Relaxed structures: amorphous Al61Sc39 oxide

A learned potential made each cell by melting and quenching, and DFT then relaxed it at 0 K.

A cell of the glass, with its volume free (Al25O60Sc15), relaxed in r2SCAN+rVV10:
100
Lattice="10.4032 0 0 0 10.4032 0 0 0 10.4032" pbc="T T T"
O 1.826 1.025 0.053
O 7.31 8.929 0.334
Sc 10.275 2.821 0.586
O 7.931 6.54 0.592
O 2.429 8.028 0.593
Sc 8.532 0.275 0.746
O 4.386 2.144 0.723
O 5.656 4.666 0.761
O 6.599 0.998 0.878
Al 0.657 8.276 0.915
Sc 7.148 3.047 1.048
O 5.064 7.172 1.175
Al 5.76 8.832 1.224
Al 4.107 3.893 1.256
O 2.866 5.496 1.645
Al 6.537 6 1.628
Al 8.377 7.964 1.68
Al 2.005 0.796 1.836
Al 3.419 7.193 1.809
O 8.867 2.017 1.901
Al 5.132 1.045 2
O 1.007 9.775 2.134
O 10.073 7.414 2.215
O 1.129 2.253 2.336
O 8.719 9.57 2.429
O 10.204 4.265 2.503
O 7.333 4.702 2.542
O 5.376 9.765 2.611
O 7.028 7.418 2.725
O 3.462 0.76 2.845
O 3.692 3.557 2.979
O 5.937 2.159 3.137
Sc 1.767 4.15 3.282
O 3.359 8.12 3.303
Al 9.997 2.412 3.389
Al 10.166 9.801 3.414
Al 8.775 4.69 3.46
Al 0.165 6.962 3.865
O 1.711 6.075 4.052
Al 4.042 9.806 4.052
O 10.034 0.889 4.318
Al 4.426 2.567 4.313
O 8.537 3.137 4.311
O 0.235 8.563 4.549
Al 6.961 2.432 4.569
O 9.315 5.928 4.572
O 4.783 6.136 4.591
Al 3.228 6.931 4.578
Sc 6.521 7.583 4.693
O 0.566 3.322 4.85
O 4.864 0.923 5.189
O 5.748 3.524 5.226
O 5.199 8.93 5.226
O 2.617 9.962 5.264
O 3.078 2.761 5.476
O 7.444 1.179 5.709
O 7.704 8.935 5.659
Al 5.458 5.098 5.877
Al 6.321 10.187 6.008
Sc 9.359 1.566 6.161
O 6.883 6.167 6.162
O 2.701 7.32 6.194
Al 1.596 3.22 6.253
Sc 1.333 8.853 6.3
Sc 3.269 0.959 6.569
Sc 9.833 5.369 6.568
O 10.217 7.366 6.779
Al 8.95 8.623 6.868
O 1.397 4.83 6.969
O 4.234 5.059 7.133
O 9.941 10.113 7.102
O 9.039 3.33 7.165
Al 2.736 5.926 7.214
O 1.471 1.912 7.444
Al 7.189 6.462 7.899
O 6.178 10.153 7.851
O 2.238 9.56 8.098
O 4.072 1.694 8.248
O 7.937 8.08 8.193
O 6.584 4.818 8.337
O 8.821 5.636 8.319
Al 8.023 3.743 8.587
O 5.632 7.275 8.691
O 2.956 6.54 8.838
Sc 0.483 0.161 8.997
Al 6.523 8.807 9.008
Sc 4.913 5.363 9.133
Sc 3.437 8.481 9.218
Sc 2.615 2.481 9.327
O 6.98 2.529 9.348
Sc 5.596 1.176 9.372
O 9.553 1.408 9.759
O 1.048 3.824 9.8
O 3.506 4.183 9.942
Al 9.179 5.796 10.054
O 4.975 9.499 10.093
Sc 1.886 5.529 10.237
O 8.729 4.071 10.309
O 0.265 6.643 10.31
O 10.073 9.286 10.272

A cell of the glass, with its volume free (Al25O60Sc15), relaxed in r2SCAN+rVV10:
100
Lattice="10.4418 0 0 0 10.4418 0 0 0 10.4418" pbc="T T T"
O 9.616 6.997 0.111
O 9.347 9.614 0.24
Al 5.663 9.584 0.34
O 4.234 2.263 0.434
O 1.651 7.794 0.52
O 6.912 8.265 0.494
Al 2.523 9.309 0.573
Al 7.57 4.831 0.73
O 9.48 1.7 0.8
O 6.504 3.476 0.999
O 5.044 5.99 0.999
O 4.154 9.172 0.975
Sc 2.482 1.761 1.165
O 6.421 0.465 1.305
O 9.17 4.241 1.402
O 1.207 10.243 1.399
Sc 8.343 0.241 1.719
Sc 0.071 8.29 1.678
O 7.59 6.005 2.033
Sc 5.523 2.179 2.214
O 1.855 3.761 2.215
Al 7.062 7.663 2.161
Sc 10.128 2.685 2.517
O 8.459 8.677 2.604
O 0.186 6.233 2.694
O 3.761 1.375 2.801
Al 9.076 5.375 2.944
Sc 4.712 5.94 2.915
Al 1.635 5.294 3.083
O 2.846 6.562 3.297
O 5.79 7.765 3.335
O 8.974 1.157 3.363
O 1.274 1.723 3.369
O 4.27 3.871 3.425
O 0.484 8.762 3.593
Al 2.658 2.925 3.752
O 9.471 3.934 3.93
O 6.445 2.504 3.984
Al 4.131 0.575 4.33
O 3.73 9.319 4.272
Sc 0.32 0.322 4.425
O 8.527 6.286 4.413
Sc 2.216 8.14 4.512
Sc 9.155 8.183 4.53
O 5.833 0.108 4.721
O 1.859 4.37 4.667
O 5.883 5.422 4.657
Al 5.456 3.73 4.774
Al 5.5 8.778 4.799
Sc 7.609 1.228 5.151
O 3.328 1.93 5.172
O 8.998 10.044 5.329
Al 7.111 6.369 5.399
Al 9.47 3.599 5.646
O 7.107 8.161 5.649
O 1.344 9.576 5.749
O 10.215 1.972 5.763
O 7.85 3.213 6.231
Al 1.633 5.047 6.263
O 2.282 6.73 6.253
O 4.771 8.073 6.306
O 5.021 3.461 6.465
O 10.299 4.915 6.523
O 9.75 7.886 6.472
Al 3.489 2.503 6.852
Al 8.698 9.418 7.02
O 7.387 0.232 7.079
O 7.239 5.989 7.132
Al 0.852 8.646 7.23
Al 0.265 1.313 7.28
Al 3.46 7.528 7.325
O 1.994 1.429 7.462
O 2.429 3.962 7.469
O 4.411 1.072 7.622
Sc 6.647 4.032 7.688
Sc 6.203 7.888 7.757
Sc 9.402 6.237 7.872
O 2.596 8.946 7.861
O 10.278 10.065 7.878
Al 6.09 0.729 8.126
Al 2.993 0.177 8.192
O 0.661 7.287 8.38
O 8.151 8.242 8.374
O 9.834 2.009 8.594
O 4.545 7.006 8.611
O 6.526 2.24 8.873
O 5.758 9.688 9.018
O 5.057 4.425 9.107
Al 1.81 4.054 9.167
O 0.234 4.934 9.209
O 7.958 4.716 9.421
O 2.404 0.213 9.831
Sc 9.532 3.398 9.933
O 2.534 5.501 9.898
Al 4.289 5.807 9.897
Al 0.932 6.526 9.939
Sc 0.201 0.591 9.985
Al 5.51 3.049 10.045
Al 8.48 8.235 10.077
O 1.33 2.698 10.189
